Relaxed structures from a DFT study of Nb on Pt's site at the intrinsic stacking fault on (111) in Pt (Fm-3m)

They can include metastable forms and reference structures, such as a clean host or a free molecule. Learned potentials proposed many of the starting structures, and made any amorphous part.

A guest at one site (NbPt131), relaxed in r2SCAN:
132
Lattice="8.3613 -4.8274 0 0 9.6548 0 0 0 25.1164" pbc="T T T"
Pt 5.576 -3.219 2.234
Pt 1.394 -0.802 2.247
Pt 4.177 -0.802 2.236
Pt 6.969 -0.806 2.234
Pt 0.002 1.608 2.247
Pt 2.785 1.608 2.247
Pt 5.573 1.609 2.234
Pt 1.394 4.018 2.236
Pt 4.18 4.022 2.234
Pt 6.972 4.025 2.236
Pt 0 6.438 2.234
Pt 2.787 6.438 2.234
Pt 6.971 -4.02 4.522
Pt 5.565 -1.604 4.499
Pt 8.36 -1.613 4.522
Pt 1.394 0.805 4.544
Pt 4.178 0.808 4.522
Pt 6.968 0.805 4.506
Pt 2.788 3.214 4.522
Pt 5.583 3.223 4.499
Pt 1.394 5.622 4.499
Pt 4.181 5.632 4.506
Pt 0.004 8.047 4.522
Pt 2.783 8.047 4.522
Pt 4.187 -2.415 6.781
Pt 6.969 -2.415 6.787
Pt 0 0 6.823
Pt 2.787 0 6.823
Pt 5.579 -0.005 6.781
Pt 1.394 2.414 6.823
Pt 4.179 2.413 6.787
Pt 6.961 2.412 6.781
Pt 0.002 4.834 6.781
Pt 2.785 4.834 6.781
Pt 5.57 4.822 6.781
Pt 1.394 7.243 6.787
Pt 1.394 -0.781 9.121
Pt 4.204 -0.818 9.057
Pt 6.988 -0.811 9.052
Pt 0.021 1.597 9.121
Pt 2.766 1.597 9.121
Pt 5.559 1.595 9.052
Pt 8.356 1.63 9.052
Pt 4.16 4.017 9.052
Pt 6.944 4.009 9.057
Pt 1.394 4.05 9.057
Pt 5.59 6.422 9.052
Pt 2.792 6.457 9.052
Pt 5.583 -1.614 11.347
Pt 6.968 0.805 11.337
Pt 5.565 3.213 11.347
Pt 1.394 5.642 11.347
Pt 4.181 5.632 11.337
Pt 6.993 -4.03 11.361
Pt 2.781 -1.584 11.361
Nb 1.394 0.805 11.395
Pt 4.155 0.798 11.361
Pt 0.019 3.2 11.361
Pt 2.768 3.2 11.361
Pt 0.007 8.071 11.361
Pt 8.357 -3.216 13.646
Pt 2.792 1.612 13.646
Pt 1.394 8.845 13.646
Pt 4.189 -0.81 13.687
Pt 6.967 -0.799 13.677
Pt 5.579 1.607 13.677
Pt 8.357 1.606 13.677
Pt 1.394 4.033 13.687
Pt 4.181 4.028 13.677
Pt 6.959 4.018 13.687
Pt 2.791 6.433 13.677
Pt 5.569 6.434 13.677
Pt 6.97 -4.024 15.979
Pt 2.787 -1.607 15.979
Pt 5.576 -1.61 15.983
Pt 1.394 0.805 15.966
Pt 4.179 0.803 15.979
Pt 6.968 0.805 15.985
Pt 0.002 3.217 15.979
Pt 2.785 3.217 15.979
Pt 5.572 3.217 15.983
Pt 1.394 5.634 15.983
Pt 4.181 5.632 15.985
Pt 0 8.048 15.979
Pt 6.971 -2.415 18.246
Pt 2.788 -0.001 18.246
Pt 1.394 2.415 18.246
Pt 4.178 2.412 18.246
Pt 8.36 4.827 18.246
Pt 1.394 7.244 18.246
Pt 4.185 -2.415 18.256
Pt 5.577 -0.003 18.256
Pt 6.964 2.412 18.256
Pt 0.001 4.832 18.256
Pt 2.786 4.832 18.256
Pt 5.571 4.824 18.256
Pt 5.577 -3.22 20.525
Pt 1.394 -0.803 20.521
Pt 4.181 -0.805 20.524
Pt 6.97 -0.806 20.525
Pt 0.002 1.608 20.521
Pt 2.786 1.608 20.521
Pt 5.571 1.608 20.525
Pt 1.394 4.024 20.524
Pt 4.178 4.021 20.525
Pt 6.967 4.022 20.524
Pt 0 6.44 20.525
Pt 2.787 6.44 20.525
Pt 6.969 -4.023 22.801
Pt 2.787 -1.608 22.801
Pt 5.575 -1.609 22.8
Pt 1.394 0.805 22.806
Pt 4.179 0.804 22.801
Pt 6.968 0.805 22.8
Pt 0.001 3.217 22.801
Pt 2.786 3.217 22.801
Pt 5.574 3.218 22.8
Pt 1.394 5.632 22.8
Pt 4.181 5.632 22.8
Pt 0 8.047 22.801
Pt 4.181 -2.414 25.075
Pt 6.968 -2.414 25.077
Pt 0 0 25.082
Pt 2.787 0 25.082
Pt 5.574 0 25.075
Pt 1.394 2.414 25.082
Pt 4.18 2.413 25.077
Pt 6.968 2.414 25.075
Pt 0 4.828 25.075
Pt 2.787 4.828 25.075
Pt 5.574 4.827 25.075
Pt 1.394 7.242 25.077

A guest at one site (NbPt131), relaxed in r2SCAN:
132
Lattice="8.3613 -4.8274 0 0 9.6548 0 0 0 25.1164" pbc="T T T"
Pt 5.574 -3.218 2.23
Pt 1.397 -0.804 2.242
Pt 4.177 -0.804 2.242
Pt 6.959 -0.8 2.221
Pt 0.002 1.612 2.242
Pt 5.572 1.612 2.242
Pt 1.392 4.019 2.242
Pt 4.182 4.019 2.242
Pt 6.976 4.028 2.221
Pt 0 6.437 2.23
Pt 2.787 6.427 2.221
Pt 2.787 1.609 2.262
Pt 5.58 -1.611 4.508
Pt 8.359 -1.608 4.511
Pt 1.392 0.804 4.543
Pt 4.182 0.804 4.543
Pt 6.973 0.8 4.508
Pt 2.787 3.22 4.543
Pt 5.577 3.22 4.511
Pt 8.355 3.216 4.508
Pt 1.395 5.638 4.508
Pt 4.18 5.638 4.508
Pt 6.963 5.628 4.508
Pt 2.787 8.043 4.511
Pt 4.186 -2.389 6.789
Pt 6.987 -2.431 6.789
Pt 2.787 0.026 6.835
Pt 5.6 -0.015 6.784
Pt 1.416 2.401 6.835
Pt 4.158 2.401 6.835
Pt 6.949 2.397 6.789
Pt 0.024 4.819 6.789
Pt 5.55 4.819 6.789
Pt 8.335 4.812 6.784
Pt 2.787 4.857 6.784
Pt 1.388 7.266 6.789
Pt 5.574 -3.218 9.04
Pt 6.978 -0.81 9.048
Pt 6.958 4.017 9.048
Pt 0 6.437 9.04
Pt 2.787 6.448 9.048
Pt 1.405 -0.773 9.061
Pt 4.169 -0.773 9.061
Pt 0.033 1.604 9.061
Nb 2.787 1.609 9.112
Pt 5.541 1.604 9.061
Pt 1.415 3.997 9.061
Pt 4.159 3.997 9.061
Pt 6.968 -4.016 11.341
Pt 5.568 -1.613 11.341
Pt 1.389 0.802 11.341
Pt 4.185 0.802 11.341
Pt 6.968 0.811 11.341
Pt 2.787 3.223 11.341
Pt 1.388 5.629 11.341
Pt 4.187 5.629 11.341
Pt 0.006 8.042 11.341
Pt 8.346 -1.6 11.365
Pt 5.589 3.227 11.365
Pt 2.787 8.028 11.365
Pt 5.574 -3.218 13.677
Pt 8.357 -3.214 13.689
Pt 4.179 -0.81 13.689
Pt 6.961 -0.801 13.682
Pt 2.787 1.609 13.68
Pt 5.578 1.614 13.689
Pt 1.388 4.024 13.689
Pt 4.186 4.024 13.689
Pt 6.974 4.027 13.682
Pt 0 6.437 13.677
Pt 2.787 6.429 13.682
Pt 1.395 8.845 13.689
Pt 6.969 -4.022 15.983
Pt 5.573 -1.608 15.983
Pt 8.359 -1.608 15.989
Pt 1.395 0.805 15.983
Pt 4.179 0.805 15.983
Pt 6.967 0.805 15.983
Pt 2.787 3.217 15.983
Pt 5.576 3.219 15.989
Pt 1.394 5.631 15.983
Pt 4.181 5.631 15.983
Pt 0.001 8.046 15.983
Pt 2.787 8.043 15.989
Pt 4.181 -2.414 18.251
Pt 6.967 -2.414 18.251
Pt 0 0 18.252
Pt 2.787 0.001 18.252
Pt 5.574 0 18.252
Pt 1.394 2.413 18.252
Pt 4.18 2.413 18.252
Pt 6.968 2.414 18.251
Pt 0 4.828 18.251
Pt 2.787 4.827 18.252
Pt 5.574 4.828 18.251
Pt 1.393 7.241 18.251
Pt 5.574 -3.218 20.519
Pt 1.393 -0.803 20.524
Pt 4.181 -0.803 20.524
Pt 6.969 -0.805 20.522
Pt 0.001 1.608 20.524
Pt 2.787 1.609 20.529
Pt 5.573 1.608 20.524
Pt 1.395 4.023 20.524
Pt 4.179 4.023 20.524
Pt 6.966 4.022 20.522
Pt 0 6.437 20.519
Pt 2.787 6.438 20.522
Pt 2.787 -1.608 22.799
Pt 5.575 -1.609 22.797
Pt 1.393 0.804 22.807
Pt 4.181 0.804 22.807
Pt 6.968 0.804 22.797
Pt 0.001 3.218 22.799
Pt 2.787 3.218 22.807
Pt 5.573 3.218 22.799
Pt 8.36 3.218 22.797
Pt 1.394 5.633 22.797
Pt 4.18 5.633 22.797
Pt 6.967 5.631 22.797
Pt 4.181 -2.412 25.072
Pt 6.969 -2.415 25.072
Pt 0.002 0.001 25.076
Pt 2.787 0.002 25.085
Pt 5.572 0.001 25.076
Pt 1.395 2.413 25.085
Pt 4.179 2.413 25.085
Pt 6.967 2.412 25.072
Pt 0.002 4.827 25.072
Pt 2.787 4.825 25.076
Pt 5.573 4.827 25.072
Pt 1.393 7.243 25.072

A guest at one site (NbPt131), relaxed in r2SCAN:
132
Lattice="8.3613 -4.8274 0 0 9.6548 0 0 0 25.1164" pbc="T T T"
Pt 5.567 -3.214 2.232
Pt 4.185 -0.806 2.232
Pt 6.967 -0.8 2.232
Pt 2.794 1.613 2.232
Pt 5.571 1.607 2.232
Pt 1.394 4.027 2.232
Pt 4.177 4.021 2.232
Pt 0 6.429 2.232
Pt 2.791 6.434 2.232
Pt 1.396 -0.806 2.257
Pt 0 1.611 2.257
Pt 6.966 4.022 2.257
Pt 6.985 -4.033 4.547
Pt 2.811 -1.623 4.51
Pt 5.593 -1.614 4.52
Pt 1.376 0.794 4.547
Pt 4.167 0.791 4.52
Pt 6.963 0.823 4.52
Pt 0 3.245 4.51
Pt 2.768 3.213 4.52
Pt 5.551 3.205 4.51
Pt 4.194 5.618 4.52
Pt 1.398 5.651 4.52
Pt 0 8.066 4.547
Pt 4.181 -2.414 6.788
Pt 6.985 -2.442 6.789
Nb 0 0 6.797
Pt 2.755 -0.001 6.789
Pt 5.574 0 6.789
Pt 1.377 2.386 6.789
Pt 4.18 2.413 6.788
Pt 6.984 2.442 6.789
Pt 0 4.828 6.788
Pt 2.787 4.827 6.789
Pt 5.607 4.827 6.789
Pt 1.378 7.27 6.789
Pt 1.377 -0.795 9.029
Pt 0 1.59 9.029
Pt 6.984 4.032 9.029
Pt 5.551 -3.205 9.061
Pt 4.168 -0.792 9.051
Pt 6.963 -0.822 9.051
Pt 2.81 1.622 9.061
Pt 5.591 1.614 9.051
Pt 1.398 4.006 9.051
Pt 4.193 4.035 9.051
Pt 0 6.41 9.061
Pt 2.77 6.441 9.051
Pt 6.968 -4.023 11.337
Pt 1.393 0.804 11.337
Pt 0 8.046 11.337
Pt 2.814 -1.625 11.363
Pt 5.587 -1.609 11.362
Pt 4.174 0.794 11.362
Pt 6.961 0.815 11.362
Pt 0 3.249 11.363
Pt 2.775 3.218 11.362
Pt 5.547 3.203 11.363
Pt 1.4 5.643 11.362
Pt 4.187 5.621 11.362
Pt 5.576 -3.219 13.684
Pt 1.393 -0.804 13.674
Pt 4.182 -0.804 13.696
Pt 6.967 -0.804 13.696
Pt 0 1.608 13.674
Pt 2.785 1.608 13.684
Pt 5.574 1.608 13.696
Pt 1.394 4.024 13.696
Pt 4.179 4.023 13.696
Pt 6.969 4.023 13.674
Pt 0 6.439 13.684
Pt 2.787 6.435 13.696
Pt 6.968 -4.023 15.98
Pt 2.782 -1.606 15.986
Pt 5.571 -1.61 15.989
Pt 1.393 0.804 15.98
Pt 4.182 0.808 15.989
Pt 6.97 0.802 15.989
Pt 0 3.212 15.986
Pt 2.79 3.218 15.989
Pt 5.579 3.221 15.986
Pt 1.391 5.63 15.989
Pt 4.18 5.635 15.989
Pt 0 8.046 15.98
Pt 4.18 -2.413 18.251
Pt 6.968 -2.415 18.251
Pt 0 0 18.251
Pt 2.786 0 18.251
Pt 5.574 0 18.252
Pt 1.393 2.412 18.251
Pt 4.181 2.414 18.251
Pt 6.969 2.415 18.251
Pt 0 4.827 18.251
Pt 2.787 4.827 18.252
Pt 5.576 4.828 18.251
Pt 1.393 7.242 18.251
Pt 5.575 -3.219 20.522
Pt 1.393 -0.804 20.527
Pt 4.181 -0.805 20.521
Pt 6.968 -0.805 20.521
Pt 0 1.609 20.527
Pt 2.787 1.609 20.522
Pt 5.574 1.609 20.521
Pt 1.393 4.023 20.521
Pt 4.181 4.023 20.521
Pt 6.968 4.023 20.527
Pt 0 6.437 20.522
Pt 2.787 6.437 20.521
Pt 6.969 -4.023 22.805
Pt 2.784 -1.608 22.799
Pt 5.575 -1.609 22.796
Pt 1.393 0.804 22.805
Pt 4.18 0.804 22.796
Pt 6.967 0.805 22.796
Pt 0 3.215 22.799
Pt 2.786 3.218 22.796
Pt 5.577 3.22 22.799
Pt 1.394 5.633 22.796
Pt 4.181 5.631 22.796
Pt 0 8.047 22.805
Pt 4.172 -2.408 25.061
Pt 6.965 -2.417 25.08
Pt 0 0 25.095
Pt 2.785 0.004 25.08
Pt 5.574 0 25.071
Pt 1.396 2.41 25.08
Pt 4.19 2.419 25.061
Pt 6.972 2.413 25.08
Pt 0 4.817 25.061
Pt 2.787 4.827 25.071
Pt 5.576 4.831 25.08
Pt 1.389 7.241 25.08

A guest at one site (NbPt131), relaxed in r2SCAN:
132
Lattice="8.3613 -4.8274 0 0 9.6548 0 0 0 25.1164" pbc="T T T"
Pt 5.574 -3.218 2.238
Pt 1.409 -0.777 2.238
Pt 4.165 -0.777 2.238
Pt 6.968 -0.805 2.238
Pt 0.032 1.609 2.238
Nb 2.787 1.609 2.238
Pt 5.543 1.609 2.238
Pt 1.409 3.996 2.238
Pt 4.165 3.996 2.238
Pt 6.968 4.023 2.238
Pt 0 6.437 2.238
Pt 2.787 6.436 2.238
Pt 6.982 -4.008 4.512
Pt 5.555 -1.604 4.512
Pt 8.337 -1.595 4.522
Pt 1.411 0.815 4.483
Pt 4.163 0.815 4.483
Pt 6.954 0.819 4.512
Pt 2.787 3.198 4.483
Pt 5.599 3.232 4.522
Pt 1.388 5.613 4.512
Pt 4.186 5.613 4.512
Pt 2.787 8.017 4.522
Pt 0.019 8.051 4.512
Pt 6.963 -2.411 6.795
Pt 2.787 -0.002 6.77
Pt 5.578 -0.002 6.795
Pt 8.356 0.003 6.795
Pt 1.392 2.415 6.77
Pt 4.182 2.415 6.77
Pt 6.972 2.417 6.795
Pt 2.787 4.832 6.795
Pt 5.579 4.83 6.795
Pt 8.357 4.825 6.795
Pt 1.394 7.235 6.795
Pt 4.18 7.235 6.795
Pt 2.787 1.609 9.041
Pt 5.574 -3.218 9.062
Pt 1.391 -0.801 9.054
Pt 4.183 -0.801 9.054
Pt 6.977 -0.81 9.072
Pt 0.002 1.605 9.054
Pt 5.572 1.605 9.054
Pt 1.398 4.023 9.054
Pt 4.176 4.023 9.054
Pt 6.958 4.017 9.072
Pt 0 6.437 9.062
Pt 2.787 6.447 9.072
Pt 2.787 -1.604 11.358
Pt 5.577 -1.609 11.359
Pt 1.393 0.804 11.353
Pt 4.181 0.804 11.353
Pt 6.969 0.803 11.359
Pt 0.004 3.216 11.358
Pt 2.787 3.219 11.353
Pt 5.57 3.216 11.358
Pt 8.359 3.218 11.359
Pt 1.395 5.634 11.359
Pt 4.18 5.634 11.359
Pt 6.966 5.63 11.359
Pt 5.574 -3.218 13.686
Pt 1.395 -0.804 13.686
Pt 4.179 -0.804 13.686
Pt 6.965 -0.803 13.687
Pt 0.001 1.611 13.686
Pt 2.787 1.609 13.687
Pt 5.573 1.611 13.686
Pt 1.393 4.021 13.686
Pt 4.181 4.021 13.686
Pt 6.97 4.024 13.687
Pt 0 6.437 13.686
Pt 2.787 6.434 13.687
Pt 6.969 -4.022 15.982
Pt 2.787 -1.61 15.983
Pt 5.573 -1.608 15.982
Pt 1.394 0.805 15.988
Pt 4.18 0.805 15.988
Pt 6.967 0.805 15.982
Pt 0 3.219 15.983
Pt 2.787 3.217 15.988
Pt 5.575 3.219 15.983
Pt 1.393 5.631 15.982
Pt 4.181 5.631 15.982
Pt 0.001 8.046 15.982
Pt 4.181 -2.413 18.246
Pt 6.968 -2.415 18.246
Pt 0.002 0.001 18.249
Pt 5.572 0.001 18.249
Pt 6.967 2.413 18.246
Pt 0.001 4.827 18.246
Pt 2.787 4.825 18.249
Pt 5.573 4.827 18.246
Pt 1.393 7.242 18.246
Pt 2.787 0.001 18.255
Pt 1.395 2.413 18.255
Pt 4.18 2.413 18.255
Pt 5.574 -3.218 20.517
Pt 1.398 -0.804 20.526
Pt 4.176 -0.804 20.526
Pt 6.959 -0.799 20.507
Pt 0.002 1.613 20.526
Pt 2.787 1.609 20.541
Pt 5.572 1.613 20.526
Pt 1.392 4.019 20.526
Pt 4.183 4.019 20.526
Pt 6.977 4.028 20.507
Pt 0 6.437 20.517
Pt 2.787 6.426 20.507
Pt 5.578 -1.611 22.795
Pt 8.356 -1.606 22.794
Pt 1.392 0.803 22.82
Pt 4.183 0.803 22.82
Pt 6.972 0.802 22.795
Pt 2.787 3.221 22.82
Pt 5.58 3.221 22.794
Pt 8.357 3.216 22.795
Pt 1.394 5.637 22.795
Pt 4.181 5.637 22.795
Pt 6.964 5.629 22.795
Pt 2.787 8.039 22.794
Pt 4.186 -2.395 25.081
Pt 6.981 -2.428 25.081
Pt 2.787 0.02 25.11
Pt 5.599 -0.014 25.072
Pt 1.411 2.404 25.11
Pt 4.163 2.404 25.11
Pt 6.954 2.399 25.081
Pt 0.019 4.823 25.081
Pt 5.555 4.823 25.081
Pt 8.337 4.813 25.072
Pt 2.787 4.856 25.072
Pt 1.388 7.26 25.081

A guest at one site (NbPt131), relaxed in r2SCAN:
132
Lattice="8.3613 -4.8274 0 0 9.6548 0 0 0 25.1164" pbc="T T T"
Pt 5.55 -3.205 2.244
Pt 1.376 -0.795 2.207
Pt 4.167 -0.791 2.235
Pt 6.963 -0.823 2.235
Pt 0 1.589 2.207
Pt 2.811 1.623 2.244
Pt 5.593 1.614 2.235
Pt 1.399 4.004 2.235
Pt 4.194 4.037 2.235
Pt 6.985 4.033 2.207
Pt 0 6.409 2.244
Pt 2.768 6.441 2.235
Pt 6.966 -4.022 4.498
Pt 2.792 -1.612 4.523
Pt 5.57 -1.607 4.522
Pt 1.396 0.806 4.498
Pt 4.185 0.807 4.522
Pt 6.968 0.8 4.522
Pt 0 3.224 4.523
Pt 2.791 3.221 4.522
Pt 5.569 3.215 4.523
Pt 1.393 5.627 4.522
Pt 4.176 5.635 4.522
Pt 0 8.043 4.498
Pt 4.19 -2.419 6.805
Pt 6.972 -2.414 6.787
Pt 0 0 6.773
Pt 2.785 -0.004 6.787
Pt 5.574 0 6.795
Pt 1.389 2.414 6.787
Pt 4.171 2.408 6.805
Pt 6.966 2.417 6.787
Pt 0 4.838 6.805
Pt 2.787 4.827 6.795
Pt 5.576 4.824 6.787
Pt 1.396 7.245 6.787
Pt 5.578 -3.221 9.058
Pt 1.393 -0.804 9.052
Pt 4.18 -0.804 9.06
Pt 6.968 -0.805 9.06
Pt 0 1.608 9.052
Pt 2.783 1.607 9.058
Pt 5.575 1.609 9.06
Pt 1.393 4.022 9.06
Pt 4.181 4.023 9.06
Pt 6.969 4.023 9.052
Pt 0 6.441 9.058
Pt 2.787 6.437 9.06
Pt 6.968 -4.023 11.353
Pt 2.788 -1.61 11.358
Pt 5.575 -1.609 11.356
Pt 1.393 0.804 11.353
Pt 4.18 0.804 11.356
Pt 6.967 0.805 11.356
Pt 0 3.22 11.358
Pt 2.786 3.218 11.356
Pt 5.573 3.218 11.358
Pt 1.394 5.633 11.356
Pt 4.181 5.631 11.356
Pt 0 8.046 11.353
Pt 5.573 -3.218 13.682
Pt 1.393 -0.804 13.687
Pt 4.18 -0.804 13.684
Pt 6.967 -0.805 13.684
Pt 0 1.609 13.687
Pt 2.788 1.61 13.682
Pt 5.575 1.609 13.684
Pt 1.394 4.022 13.684
Pt 4.181 4.024 13.684
Pt 6.968 4.023 13.687
Pt 0 6.435 13.682
Pt 2.786 6.437 13.684
Pt 6.969 -4.023 15.987
Pt 2.783 -1.607 15.982
Pt 5.575 -1.609 15.98
Pt 1.393 0.804 15.987
Pt 4.18 0.804 15.98
Pt 6.968 0.805 15.98
Pt 0 3.214 15.982
Pt 2.787 3.218 15.98
Pt 5.578 3.221 15.982
Pt 1.393 5.632 15.98
Pt 4.181 5.632 15.98
Pt 0 8.047 15.987
Pt 4.171 -2.408 18.235
Pt 5.574 0 18.245
Pt 4.19 2.419 18.235
Pt 0 4.817 18.235
Pt 2.787 4.827 18.245
Pt 6.966 -2.417 18.253
Pt 0 0 18.267
Pt 2.785 0.004 18.253
Pt 1.396 2.41 18.253
Pt 6.972 2.414 18.253
Pt 5.576 4.831 18.253
Pt 1.389 7.241 18.253
Pt 5.569 -3.215 20.517
Pt 1.396 -0.806 20.542
Pt 4.185 -0.807 20.518
Pt 6.968 -0.8 20.518
Pt 0 1.611 20.542
Pt 2.792 1.612 20.517
Pt 5.57 1.607 20.518
Pt 1.393 4.028 20.518
Pt 4.176 4.02 20.518
Pt 6.966 4.022 20.542
Pt 0 6.431 20.517
Pt 2.791 6.434 20.518
Pt 6.985 -4.033 22.833
Pt 2.811 -1.623 22.795
Pt 5.593 -1.614 22.805
Pt 1.376 0.795 22.833
Pt 4.167 0.791 22.805
Pt 6.963 0.823 22.805
Pt 0 3.246 22.795
Pt 2.768 3.213 22.805
Pt 5.55 3.205 22.795
Pt 4.194 5.618 22.805
Pt 1.399 5.651 22.805
Pt 0 8.065 22.833
Pt 4.181 -2.414 25.078
Pt 6.984 -2.441 25.078
Nb 0 0 25.078
Pt 2.755 0 25.078
Pt 5.574 0 25.078
Pt 1.378 2.386 25.078
Pt 4.181 2.414 25.078
Pt 6.984 2.441 25.078
Pt 0 4.827 25.078
Pt 2.787 4.827 25.078
Pt 5.606 4.827 25.078
Pt 1.378 7.269 25.078
